Relaxed structures from a DFT study of V on Ir's site at the top of the slip by 1/6[11-2] on (111) in Ir (Fm-3m)

They can include metastable forms and reference structures, such as a clean host or a free molecule. Learned potentials proposed many of the starting structures, and made any amorphous part.

A guest at one site (Ir119V), relaxed in r2SCAN with the slip held:
120
Lattice="8.1569 -4.7094 0 0 9.4187 0 -0.571 1.2401 22.2693" pbc="T T T"
Ir 5.438 -1.57 1.075
Ir 1.36 0.785 1.076
Ir 4.078 0.785 1.077
Ir 6.797 0.785 1.075
Ir -0.003 3.141 1.079
Ir 2.719 3.139 1.076
Ir 5.44 3.141 1.079
Ir 1.36 5.495 1.075
Ir 4.078 5.494 1.075
Ir 6.798 5.494 1.075
Ir -0.001 7.849 1.075
Ir 2.719 7.846 1.08
Ir 4.078 -0.783 3.296
Ir 6.797 -0.785 3.299
Ir 0.001 1.571 3.295
Ir 2.719 1.57 3.305
Ir 5.436 1.57 3.296
Ir 1.361 3.924 3.296
Ir 4.077 3.923 3.296
Ir 6.797 3.924 3.299
Ir 0 6.278 3.296
Ir 2.719 6.279 3.3
Ir 5.438 6.279 3.296
Ir 1.361 8.635 3.295
Ir 6.801 -2.359 5.522
Ir 2.72 0.003 5.525
Ir 5.447 -0.003 5.505
Ir 1.363 2.354 5.525
Ir 4.077 2.354 5.528
Ir 6.794 2.351 5.524
Ir 0.003 4.71 5.522
Ir 2.72 4.72 5.505
Ir 5.434 4.708 5.524
Ir 1.358 7.069 5.522
Ir 4.08 7.067 5.522
Ir -0.013 9.411 5.496
Ir 5.44 -1.566 7.738
Ir 6.793 0.782 7.741
Ir 0.001 3.142 7.736
Ir 5.435 3.137 7.745
Ir 1.365 5.494 7.739
Ir 4.073 5.491 7.741
Ir 6.803 5.491 7.738
Ir 2.722 7.85 7.736
Ir 0 7.855 7.738
Ir 1.379 0.796 7.757
Ir 4.055 0.798 7.776
Ir 2.718 3.114 7.776
Ir 4.063 -0.77 9.934
Ir 6.799 -0.786 9.938
Ir 0.031 1.578 9.923
Ir 5.41 1.572 9.939
Ir 1.363 3.904 9.933
Ir 4.065 3.9 9.94
Ir 6.804 3.928 9.944
Ir -0.001 6.284 9.942
Ir 2.72 6.282 9.938
Ir 5.442 6.276 9.942
Ir 1.381 8.657 9.923
V 2.708 1.561 9.972
Ir 0.799 0.461 12.236
Ir 3.518 0.457 12.234
Ir 2.156 2.819 12.233
Ir 4.86 -1.897 12.255
Ir 7.583 -1.901 12.258
Ir 6.224 0.457 12.257
Ir 4.859 2.804 12.259
Ir 7.582 2.812 12.263
Ir 0.787 5.157 12.255
Ir 3.508 5.162 12.258
Ir 6.224 5.161 12.262
Ir 2.145 7.518 12.258
Ir 2.15 1.242 14.449
Ir 7.591 -3.468 14.457
Ir 3.505 -1.12 14.475
Ir 6.224 -1.114 14.462
Ir 4.865 1.241 14.464
Ir 7.586 1.24 14.463
Ir 0.783 3.596 14.475
Ir 3.507 3.592 14.464
Ir 6.229 3.596 14.465
Ir 2.147 5.947 14.461
Ir 4.868 5.95 14.463
Ir 0.792 8.308 14.458
Ir 6.227 -2.685 16.68
Ir 2.147 -0.328 16.679
Ir 4.867 -0.329 16.682
Ir 7.585 -0.331 16.68
Ir 0.79 2.023 16.679
Ir 3.507 2.025 16.678
Ir 6.226 2.026 16.682
Ir 2.148 4.379 16.681
Ir 4.869 4.38 16.682
Ir 7.587 4.38 16.681
Ir 0.788 6.735 16.68
Ir 3.506 6.734 16.679
Ir 4.867 -1.9 18.904
Ir 7.586 -1.9 18.904
Ir 0.789 0.455 18.904
Ir 3.508 0.455 18.904
Ir 6.228 0.454 18.903
Ir 2.148 2.81 18.901
Ir 4.866 2.81 18.903
Ir 7.586 2.81 18.903
Ir 0.788 5.165 18.903
Ir 3.507 5.166 18.901
Ir 6.226 5.165 18.904
Ir 2.148 7.52 18.905
Ir 7.586 -3.469 21.124
Ir 3.508 -1.114 21.125
Ir 6.227 -1.115 21.123
Ir 2.148 1.241 21.124
Ir 4.866 1.241 21.126
Ir 7.586 1.24 21.124
Ir 0.79 3.595 21.124
Ir 3.507 3.593 21.124
Ir 6.226 3.595 21.124
Ir 2.148 5.949 21.123
Ir 4.867 5.949 21.125
Ir 0.789 8.304 21.125

A guest at one site (Ir119V), relaxed in r2SCAN with the slip held:
120
Lattice="8.1569 -4.7094 0 0 9.4187 0 -0.571 1.2401 22.2693" pbc="T T T"
Ir 5.437 -1.569 1.079
Ir 1.36 0.785 1.082
Ir 4.079 0.786 1.076
Ir 6.798 0.785 1.077
Ir 0 3.14 1.075
Ir 2.719 3.139 1.075
Ir 5.439 3.14 1.081
Ir 1.359 5.493 1.079
Ir 4.078 5.494 1.077
Ir 6.797 5.495 1.074
Ir 0 7.849 1.074
Ir 2.719 7.849 1.075
Ir 4.085 -0.788 3.284
Ir 6.801 -0.787 3.3
Ir 0.003 1.569 3.302
Ir 2.715 1.568 3.304
Ir 5.434 1.567 3.3
Ir 1.36 3.932 3.284
Ir 4.074 3.923 3.3
Ir 6.791 3.921 3.284
Ir 0 6.283 3.3
Ir 2.72 6.283 3.3
Ir 5.441 6.277 3.299
Ir 1.36 8.637 3.302
Ir 6.799 -2.356 5.524
Ir 2.703 0.01 5.542
Ir 5.438 -0.002 5.521
Ir 1.36 2.337 5.543
Ir 4.078 2.354 5.524
Ir 6.795 2.356 5.521
Ir 0.004 4.709 5.521
Ir 2.716 4.71 5.521
Ir 5.438 4.707 5.521
Ir 1.36 7.066 5.524
Ir 4.08 7.067 5.521
Ir 0.014 9.426 5.535
Ir 5.436 -1.569 7.734
Ir 4.035 0.784 7.736
Ir 6.798 0.785 7.734
Ir 0.018 3.109 7.735
Ir 2.697 3.102 7.736
Ir 5.439 3.14 7.732
Ir 1.359 5.492 7.734
Ir 4.078 5.494 7.735
Ir 6.838 5.494 7.732
Ir 0.02 7.884 7.732
Ir 2.701 7.88 7.735
V 1.367 0.79 7.78
Ir 4.075 -0.787 9.936
Ir 6.791 -0.785 9.933
Ir 0.011 1.55 9.91
Ir 2.721 1.571 9.921
Ir 5.441 1.573 9.932
Ir 1.355 3.922 9.935
Ir 4.083 3.925 9.933
Ir 6.8 3.926 9.933
Ir 0.005 6.278 9.933
Ir 2.716 6.275 9.933
Ir 5.439 6.285 9.932
Ir 1.348 8.652 9.909
Ir 0.79 0.456 12.248
Ir 4.866 -1.899 12.259
Ir 7.585 -1.891 12.268
Ir 3.506 0.454 12.258
Ir 6.224 0.457 12.258
Ir 2.146 2.81 12.257
Ir 4.864 2.807 12.26
Ir 7.587 2.81 12.255
Ir 0.788 5.164 12.259
Ir 3.508 5.162 12.258
Ir 6.226 5.166 12.255
Ir 2.156 7.514 12.268
Ir 7.587 -3.47 14.46
Ir 3.508 -1.115 14.471
Ir 6.227 -1.115 14.463
Ir 2.146 1.239 14.461
Ir 4.866 1.24 14.464
Ir 7.585 1.241 14.463
Ir 0.788 3.596 14.47
Ir 3.508 3.594 14.464
Ir 6.228 3.596 14.465
Ir 4.868 5.948 14.464
Ir 2.148 5.951 14.462
Ir 0.787 8.305 14.46
Ir 6.226 -2.685 16.681
Ir 2.148 -0.329 16.682
Ir 4.868 -0.33 16.682
Ir 7.586 -0.33 16.681
Ir 0.789 2.024 16.681
Ir 3.507 2.025 16.681
Ir 6.226 2.025 16.682
Ir 2.148 4.38 16.68
Ir 4.867 4.38 16.683
Ir 7.586 4.38 16.682
Ir 0.788 6.735 16.682
Ir 3.507 6.734 16.681
Ir 4.867 -1.899 18.905
Ir 7.586 -1.899 18.904
Ir 0.788 0.457 18.904
Ir 3.507 0.456 18.905
Ir 6.227 0.456 18.905
Ir 2.147 2.809 18.904
Ir 4.866 2.81 18.905
Ir 7.586 2.81 18.906
Ir 0.789 5.164 18.904
Ir 3.508 5.164 18.905
Ir 6.226 5.164 18.905
Ir 2.148 7.519 18.906
Ir 7.587 -3.469 21.125
Ir 3.508 -1.114 21.124
Ir 6.225 -1.114 21.127
Ir 2.147 1.24 21.126
Ir 4.867 1.24 21.125
Ir 7.586 1.241 21.124
Ir 0.789 3.595 21.125
Ir 3.509 3.595 21.128
Ir 6.226 3.595 21.125
Ir 2.148 5.949 21.124
Ir 4.867 5.949 21.125
Ir 0.789 8.302 21.127

A guest at one site (Ir119V), relaxed in r2SCAN with the slip held:
120
Lattice="8.1569 -4.7094 0 0 9.4187 0 -0.571 1.2401 22.2693" pbc="T T T"
Ir 5.441 -1.573 1.08
Ir 1.36 0.788 1.082
Ir 4.087 0.78 1.062
Ir 6.801 0.784 1.081
Ir 0.003 3.138 1.082
Ir 2.717 3.138 1.082
Ir 5.435 3.137 1.08
Ir 1.359 5.503 1.062
Ir 4.075 5.493 1.081
Ir 6.789 5.49 1.064
Ir -0.001 7.853 1.08
Ir 2.72 7.853 1.08
Ir 4.08 -0.782 3.299
Ir 6.798 -0.785 3.301
Ir 0.017 1.579 3.322
Ir 2.702 1.579 3.322
Ir 5.437 1.567 3.3
Ir 1.359 3.906 3.322
Ir 4.078 3.923 3.301
Ir 6.796 3.928 3.3
Ir 0.004 6.279 3.3
Ir 2.715 6.279 3.3
Ir 5.439 6.277 3.3
Ir 1.36 8.635 3.302
Ir 6.834 -2.355 5.517
Ir 2.701 0.033 5.518
Ir 5.439 0 5.517
V 1.358 2.354 5.512
Ir 4.042 2.354 5.518
Ir 6.798 2.355 5.518
Ir 0.019 4.677 5.517
Ir 2.701 4.679 5.516
Ir 5.437 4.709 5.516
Ir 1.36 7.065 5.517
Ir 4.078 7.064 5.517
Ir 0.017 9.451 5.517
Ir 5.439 -1.567 7.73
Ir 1.358 0.805 7.709
Ir 4.078 0.786 7.727
Ir 6.797 0.781 7.73
Ir 0.018 3.128 7.709
Ir 2.699 3.129 7.705
Ir 5.437 3.143 7.729
Ir 1.359 5.494 7.726
Ir 4.081 5.491 7.73
Ir 6.799 5.496 7.728
Ir 0.004 7.849 7.729
Ir 2.716 7.851 7.73
Ir 4.073 -0.784 9.933
Ir -0.004 1.568 9.935
Ir 2.719 1.574 9.931
Ir 5.436 1.574 9.934
Ir 1.362 3.922 9.93
Ir 6.8 3.926 9.932
Ir -0.002 6.274 9.933
Ir 2.721 6.275 9.934
Ir 5.44 6.281 9.932
Ir 6.795 -0.778 9.954
Ir 4.08 3.925 9.953
Ir 1.365 8.628 9.953
Ir 4.868 -1.9 12.258
Ir 7.587 -1.899 12.261
Ir 0.79 0.456 12.262
Ir 3.508 0.455 12.26
Ir 6.224 0.453 12.259
Ir 2.147 2.809 12.254
Ir 4.867 2.81 12.264
Ir 7.586 2.811 12.258
Ir 0.789 5.165 12.259
Ir 3.507 5.165 12.264
Ir 6.227 5.165 12.257
Ir 2.144 7.519 12.259
Ir 7.585 -3.469 14.466
Ir 3.507 -1.116 14.464
Ir 6.226 -1.115 14.466
Ir 2.149 1.241 14.466
Ir 4.867 1.24 14.466
Ir 7.585 1.24 14.464
Ir 0.79 3.595 14.464
Ir 3.507 3.594 14.466
Ir 6.227 3.595 14.465
Ir 2.148 5.949 14.465
Ir 4.867 5.95 14.466
Ir 0.788 8.305 14.467
Ir 6.227 -2.684 16.684
Ir 2.148 -0.329 16.684
Ir 4.867 -0.33 16.683
Ir 7.587 -0.33 16.683
Ir 0.788 2.026 16.681
Ir 3.506 2.026 16.684
Ir 6.226 2.025 16.683
Ir 2.147 4.378 16.683
Ir 4.867 4.38 16.684
Ir 7.586 4.38 16.684
Ir 0.789 6.734 16.683
Ir 3.507 6.735 16.683
Ir 4.866 -1.9 18.905
Ir 7.586 -1.899 18.906
Ir 0.789 0.453 18.909
Ir 3.508 0.455 18.905
Ir 6.225 0.456 18.908
Ir 2.147 2.811 18.906
Ir 4.867 2.81 18.905
Ir 7.586 2.81 18.905
Ir 0.789 5.164 18.906
Ir 3.509 5.166 18.909
Ir 6.226 5.165 18.905
Ir 2.148 7.519 18.905
Ir 7.586 -3.469 21.125
Ir 3.507 -1.115 21.127
Ir 6.227 -1.115 21.125
Ir 2.148 1.241 21.124
Ir 4.867 1.24 21.127
Ir 7.586 1.24 21.124
Ir 0.789 3.594 21.132
Ir 3.507 3.595 21.125
Ir 6.226 3.594 21.127
Ir 2.148 5.949 21.125
Ir 4.867 5.95 21.128
Ir 0.789 8.305 21.128

A guest at one site (Ir119V), relaxed in r2SCAN with the slip held:
120
Lattice="8.1569 -4.7094 0 0 9.4187 0 -0.571 1.2401 22.2693" pbc="T T T"
Ir 5.44 -1.567 1.08
Ir 1.376 0.794 1.103
Ir 4.062 0.795 1.103
Ir 6.795 0.782 1.079
Ir 0 3.139 1.081
Ir 2.72 3.122 1.103
Ir 5.437 3.138 1.081
Ir 1.363 5.494 1.08
Ir 4.075 5.494 1.079
Ir 6.799 5.491 1.08
Ir 2.719 7.85 1.081
Ir -0.002 7.853 1.08
Ir 4.059 -0.752 3.296
Ir 6.798 -0.785 3.295
Ir 0.037 1.57 3.294
V 2.718 1.568 3.293
Ir 5.402 1.57 3.296
Ir 1.378 3.892 3.295
Ir 4.06 3.893 3.295
Ir 6.798 3.925 3.296
Ir 0 6.28 3.296
Ir 2.719 6.28 3.295
Ir 5.438 6.279 3.296
Ir 1.378 8.666 3.294
Ir 6.799 -2.352 5.513
Ir 2.72 0.017 5.491
Ir 5.437 0 5.511
Ir 1.376 2.347 5.49
Ir 4.061 2.345 5.491
Ir 6.795 2.357 5.513
Ir -0.002 4.706 5.513
Ir 2.719 4.708 5.51
Ir 5.439 4.706 5.513
Ir 1.363 7.065 5.513
Ir 4.075 7.064 5.513
Ir 0.001 9.42 5.511
Ir 5.435 -1.568 7.729
Ir 1.364 0.787 7.727
Ir 4.074 0.785 7.727
Ir 6.794 0.788 7.728
Ir -0.009 3.142 7.746
Ir 2.717 3.136 7.726
Ir 5.449 3.146 7.745
Ir 1.359 5.491 7.729
Ir 4.079 5.49 7.728
Ir 6.801 5.497 7.729
Ir 2.717 7.841 7.746
Ir 0.004 7.85 7.729
Ir 4.08 -0.785 9.939
Ir 6.8 -0.783 9.935
Ir 0 1.567 9.94
Ir 2.719 1.571 9.931
Ir 5.436 1.568 9.938
Ir 1.361 3.925 9.938
Ir 4.076 3.923 9.938
Ir 6.794 3.923 9.934
Ir 0.001 6.279 9.937
Ir 2.721 6.28 9.934
Ir 5.438 6.28 9.937
Ir 1.358 8.636 9.94
Ir 4.867 -1.9 12.263
Ir 7.586 -1.9 12.262
Ir 0.789 0.456 12.263
Ir 3.507 0.456 12.261
Ir 6.227 0.454 12.26
Ir 2.148 2.809 12.258
Ir 4.868 2.81 12.261
Ir 7.586 2.811 12.26
Ir 0.789 5.165 12.262
Ir 3.507 5.166 12.258
Ir 6.227 5.165 12.262
Ir 2.148 7.52 12.263
Ir 7.586 -3.469 14.467
Ir 3.508 -1.115 14.468
Ir 6.227 -1.115 14.467
Ir 2.148 1.241 14.466
Ir 4.866 1.241 14.467
Ir 7.586 1.24 14.466
Ir 0.79 3.595 14.466
Ir 3.506 3.594 14.466
Ir 6.227 3.595 14.467
Ir 2.148 5.949 14.466
Ir 4.867 5.95 14.466
Ir 0.789 8.304 14.468
Ir 6.226 -2.685 16.684
Ir 2.148 -0.332 16.686
Ir 4.868 -0.329 16.684
Ir 7.584 -0.329 16.686
Ir 0.789 2.025 16.684
Ir 3.507 2.026 16.684
Ir 6.226 2.025 16.683
Ir 2.148 4.379 16.684
Ir 4.869 4.38 16.687
Ir 7.586 4.38 16.683
Ir 0.789 6.735 16.684
Ir 3.507 6.734 16.683
Ir 4.867 -1.9 18.907
Ir 7.586 -1.899 18.904
Ir 0.788 0.455 18.905
Ir 3.507 0.456 18.904
Ir 6.227 0.455 18.908
Ir 2.148 2.81 18.912
Ir 4.867 2.81 18.905
Ir 7.586 2.81 18.907
Ir 0.789 5.164 18.905
Ir 3.508 5.164 18.905
Ir 6.226 5.165 18.908
Ir 2.148 7.52 18.908
Ir 7.578 -3.474 21.111
Ir 3.508 -1.11 21.13
Ir 6.23 -1.118 21.129
Ir 2.148 1.243 21.132
Ir 4.875 1.236 21.111
Ir 7.59 1.239 21.13
Ir 0.791 3.593 21.131
Ir 3.505 3.593 21.132
Ir 6.223 3.592 21.129
Ir 4.863 5.948 21.13
Ir 2.148 5.959 21.112
Ir 0.788 8.309 21.13

A guest at one site (Ir119V), relaxed in r2SCAN with the slip held:
120
Lattice="8.1569 -4.7094 0 0 9.4187 0 -0.571 1.2401 22.2693" pbc="T T T"
Ir 5.438 -1.569 1.076
V 1.36 0.785 1.075
Ir 4.041 0.785 1.076
Ir 6.798 0.785 1.075
Ir 0.018 3.109 1.075
Ir 2.7 3.107 1.076
Ir 5.438 3.139 1.076
Ir 1.359 5.494 1.075
Ir 4.078 5.494 1.075
Ir 6.835 5.494 1.075
Ir 0.019 7.882 1.076
Ir 2.701 7.88 1.076
Ir 4.078 -0.784 3.29
Ir 6.795 -0.788 3.291
Ir 0.017 1.559 3.268
Ir 2.703 1.561 3.27
Ir 5.436 1.573 3.291
Ir 1.359 3.924 3.289
Ir 4.08 3.921 3.291
Ir 6.798 3.925 3.289
Ir 0.003 6.28 3.291
Ir 2.715 6.279 3.291
Ir 5.44 6.282 3.291
Ir 1.359 8.653 3.268
Ir 6.79 -2.35 5.529
Ir 2.717 0.001 5.511
Ir 5.435 0.002 5.512
Ir 1.359 2.352 5.51
Ir 4.086 2.359 5.53
Ir 6.802 2.356 5.513
Ir -0.001 4.705 5.512
Ir 2.719 4.705 5.512
Ir 5.441 4.712 5.513
Ir 1.36 7.055 5.529
Ir 4.074 7.066 5.512
Ir 0.002 9.42 5.509
Ir 5.437 -1.57 7.73
Ir 1.359 0.785 7.726
Ir 4.079 0.785 7.734
Ir 6.797 0.785 7.732
Ir 0 3.139 7.734
Ir 2.719 3.14 7.734
Ir 5.438 3.14 7.73
Ir 1.36 5.494 7.731
Ir 4.078 5.494 7.732
Ir 6.798 5.494 7.732
Ir 0 7.849 7.733
Ir 2.719 7.849 7.734
Ir 4.078 -0.788 9.937
Ir 6.797 -0.785 9.938
Ir 0.001 1.569 9.935
Ir 2.718 1.569 9.937
Ir 5.438 1.571 9.938
Ir 1.356 3.925 9.935
Ir 4.079 3.924 9.939
Ir 6.797 3.925 9.935
Ir 0.001 6.279 9.938
Ir 2.72 6.279 9.939
Ir 5.439 6.28 9.938
Ir 1.359 8.635 9.936
Ir 4.868 -1.901 12.262
Ir 7.587 -1.9 12.26
Ir 0.788 0.457 12.26
Ir 3.507 0.457 12.263
Ir 6.226 0.455 12.262
Ir 2.15 2.809 12.263
Ir 4.866 2.809 12.263
Ir 7.586 2.81 12.261
Ir 0.788 5.165 12.262
Ir 3.505 5.163 12.262
Ir 6.226 5.165 12.261
Ir 2.149 7.52 12.263
Ir 7.586 -3.469 14.467
Ir 3.508 -1.114 14.466
Ir 6.224 -1.114 14.469
Ir 2.147 1.241 14.468
Ir 4.867 1.24 14.467
Ir 7.586 1.24 14.466
Ir 0.789 3.594 14.467
Ir 3.511 3.597 14.472
Ir 6.226 3.595 14.466
Ir 2.148 5.949 14.466
Ir 4.866 5.949 14.466
Ir 0.788 8.302 14.469
Ir 6.227 -2.684 16.682
Ir 2.148 -0.329 16.683
Ir 4.867 -0.329 16.686
Ir 7.586 -0.33 16.683
Ir 0.788 2.025 16.69
Ir 3.507 2.025 16.684
Ir 6.226 2.025 16.685
Ir 2.147 4.379 16.683
Ir 4.867 4.38 16.687
Ir 7.586 4.38 16.682
Ir 0.789 6.735 16.687
Ir 3.507 6.735 16.685
Ir 4.87 -1.903 18.91
Ir 7.588 -1.901 18.911
Ir 0.788 0.458 18.911
Ir 3.516 0.451 18.892
Ir 6.23 0.454 18.91
Ir 2.146 2.808 18.913
Ir 4.864 2.807 18.91
Ir 7.585 2.814 18.91
Ir 0.788 5.174 18.893
Ir 3.503 5.163 18.91
Ir 6.218 5.16 18.892
Ir 2.149 7.524 18.91
Ir 3.509 -1.112 21.129
Ir 6.227 -1.115 21.13
Ir 4.865 1.237 21.129
Ir 7.59 1.24 21.129
Ir 3.507 3.594 21.131
Ir 6.225 3.598 21.129
Ir 2.144 5.949 21.129
Ir 4.869 5.947 21.129
Ir 0.789 8.306 21.131
Ir 7.603 -3.46 21.151
Ir 2.13 1.25 21.152
Ir 0.789 3.576 21.152
